Relaxed structures: In0.0625Ga0.9375Sb/In0.0625Al0.0625Ga0.875Sb on InAs(001)

Each layer is strained to the substrate's lattice, and an alloy is one quasirandom cell.

A superlattice of the two layers (Al2Ga42In4Sb48), relaxed in r2SCAN:
96
Lattice="8.6069 0 0 0 8.6069 0 0 0 37.1034" pbc="T T T"
Ga 0.02 4.33 0.801
Ga 4.287 4.323 0.817
In 0.017 8.578 0.795
Ga 4.281 8.58 0.814
Sb 6.46 4.308 2.328
Sb 2.151 4.332 2.368
Sb 2.231 8.582 2.447
Sb 6.372 8.605 2.404
Ga 2.165 2.172 3.9
Ga 6.439 2.172 3.894
Ga 6.441 6.438 3.901
Ga 2.168 6.436 3.952
Sb 4.304 2.165 5.442
Sb 8.604 2.152 5.421
Sb 8.596 6.456 5.439
Sb 4.316 6.443 5.462
Ga 4.307 0.005 6.972
Ga 8.604 0.004 6.969
Ga 4.306 4.3 6.969
Ga 8.603 4.3 6.966
Sb 2.152 0.002 8.508
Sb 6.455 0.003 8.513
Sb 2.164 4.303 8.485
Sb 6.442 4.301 8.49
Ga 2.171 2.168 10.029
Ga 6.435 2.167 10.029
Ga 2.17 6.441 10.029
Ga 6.435 6.441 10.029
Sb 8.604 2.235 11.514
Sb 8.605 6.374 11.519
Sb 4.305 2.149 11.593
Sb 4.304 6.46 11.598
Ga 4.306 0.004 13.146
In 8.6 0.005 13.147
Ga 4.306 4.301 13.126
Ga 8.602 4.301 13.13
Sb 2.156 4.294 14.657
Sb 6.449 4.302 14.675
Sb 2.239 0.012 14.758
Sb 6.364 0.003 14.777
Ga 2.173 6.428 16.205
Ga 2.175 2.182 16.252
Ga 6.431 2.181 16.26
Ga 6.43 6.428 16.252
Sb 0.024 6.446 17.726
Sb 0.003 2.165 17.767
Sb 4.299 2.18 17.82
Sb 4.275 6.429 17.78
Ga 0.023 4.324 19.293
Al 0.023 8.59 19.289
Ga 4.277 8.59 19.3
Ga 4.278 4.323 19.351
Sb 6.468 4.392 20.798
Sb 6.449 8.512 20.783
Sb 2.155 0.001 20.882
Sb 2.137 4.307 20.892
In 6.457 2.146 22.408
Ga 2.151 2.152 22.427
Ga 2.15 6.459 22.427
Ga 6.455 6.455 22.417
Sb 0.081 2.149 24.038
Sb 4.223 2.152 24.036
Sb 4.305 6.454 23.96
Sb 8.604 6.459 23.962
Ga 0.012 4.321 25.523
Ga 4.292 4.32 25.524
Ga 0.012 8.59 25.524
Ga 4.291 8.59 25.524
Sb 6.458 0 27.042
Sb 6.455 4.305 27.045
Sb 2.153 4.317 27.063
Sb 2.149 8.593 27.062
Ga 2.15 2.15 28.581
Ga 6.458 2.151 28.581
Ga 2.15 6.456 28.581
Ga 6.458 6.457 28.581
Sb 4.304 2.139 30.114
Sb 0.002 2.155 30.127
Sb 0.014 6.451 30.108
Sb 4.291 6.468 30.095
Ga 4.289 4.315 31.602
Ga 0.019 4.315 31.652
Al 0.021 8.594 31.668
Ga 4.289 8.595 31.658
Sb 6.431 4.377 33.111
Sb 2.167 0.002 33.243
Sb 2.182 4.301 33.187
Sb 6.447 8.517 33.163
Ga 6.426 6.424 34.75
Ga 2.187 2.176 34.761
In 6.432 2.165 34.77
Ga 2.18 6.431 34.751
Sb 8.606 6.364 36.234
Sb 0.098 2.242 36.333
Sb 4.302 6.446 36.338
Sb 4.217 2.151 36.432
